Crystal record: MgCs2SiTeSe3 (Cm)

MgCs2SiTeSe3 was modelled from MgTl2SiTe4 (I-42m; itself a constructed crystal) by replacing 75% of the Te by Se in an ordered pattern, then replacing Tl by Cs.

We optimised the atoms and lattice with plane-wave PBEsol in GPAW, keeping the symmetry. We then ran the hybrid HSE06 (VASP) on the result. For comparison we relaxed it with the machine-learned potential PET-OMat-S.

Computing times, on virtual CPUs of a shared Intel Xeon server
Method | k-points | One run
PBEsol (GPAW) | 5×5×5 | 5.4 min on 2 CPUs
r2SCAN (VASP) | 5×5×5 | not given
r2SCANh (VASP) | 3×3×3 | not given
HSE06 (VASP) | 3×3×3 | not given
PET-OMat-S | n/a | under 1 s on 1 CPU
One run is the wall time to compute the 8-atom cell from scratch, at fixed geometry with those k-points, plus any analysis of its bands, orbitals and charges, which differs between methods. Semilocal runs correct the energies, forces and stresses of HSE06 (VASP) for a coarse k-mesh, and a single run's time leaves them out.

Spin-orbit coupling is left out of the properties listed below, though the crystal holds Te. Optical values are for the mean permittivity over polarisations, from direct transitions, broadened by 0.1 eV or more, and lack excitons, local fields and phonons. They have a k-mesh of their own (8×8×8), which can leave them a few per cent off. For HSE06 they come from the transitions of PBEsol, all moved by the difference between the direct gaps, which can jump by a few tenths of an eV where that gap changes its k-point or its bands. The onset of absorption is not the band gap. In tests on known crystals, it was typically 23% too low in PBEsol and 8% too low in r2SCAN, but 9% too high with the hybrid HSE06. In tests on transparent crystals, the index at 589 nm was typically 11% too high in PBEsol and 6% too high in r2SCAN, and 3 or 4% off with the hybrid HSE06. The HSE06 k-mesh is coarse, which can put its gap about 0.1 eV off.

data_MgCs2SiTeSe3
_symmetry_space_group_name_H-M 'Cm'
_symmetry_Int_Tables_number 8
_cell_length_a 6.902
_cell_length_b 12.675
_cell_length_c 6.768
_cell_angle_alpha 90
_cell_angle_beta 119.73
_cell_angle_gamma 90
loop_
_atom_site_label
_atom_site_fract_x
_atom_site_fract_y
_atom_site_fract_z
Mg1 0.9959 0 0.9811
Si1 0.489 0 0.9966
Se1 0.2801 0.1424 0.9978
Se2 0.5618 0 0.697
Te1 0.8815 0 0.3336
Cs1 0.2558 0.2405 0.498

At 0 K, PBEsol in the program VASP finds no imaginary vibration at the zone centre, though PET-OMat-S finds almost no stiffness against one strain.

Property | Method and value
Band gap (eV) | PBEsol gives 2.20, HSE06 gives 3.13
Formation energy (eV/atom) | PBEsol gives −0.935, PET-OMat-S gives −0.940
Volume per atom (Å³) | PBEsol gives 32.13, PET-OMat-S gives 35.15
Onset of strong absorption (10 per μm), in eV | PBEsol gives 2.99, HSE06 gives 3.92
Reflectance at 589 nm (%) | PBEsol gives 20.4, HSE06 gives 16.5
Refractive index at 589 nm | PBEsol gives 2.65, HSE06 gives 2.37

In PBEsol the gap is indirect; the valence edge is mainly Se p and Te p; the conduction edge is mainly Si s and Se p.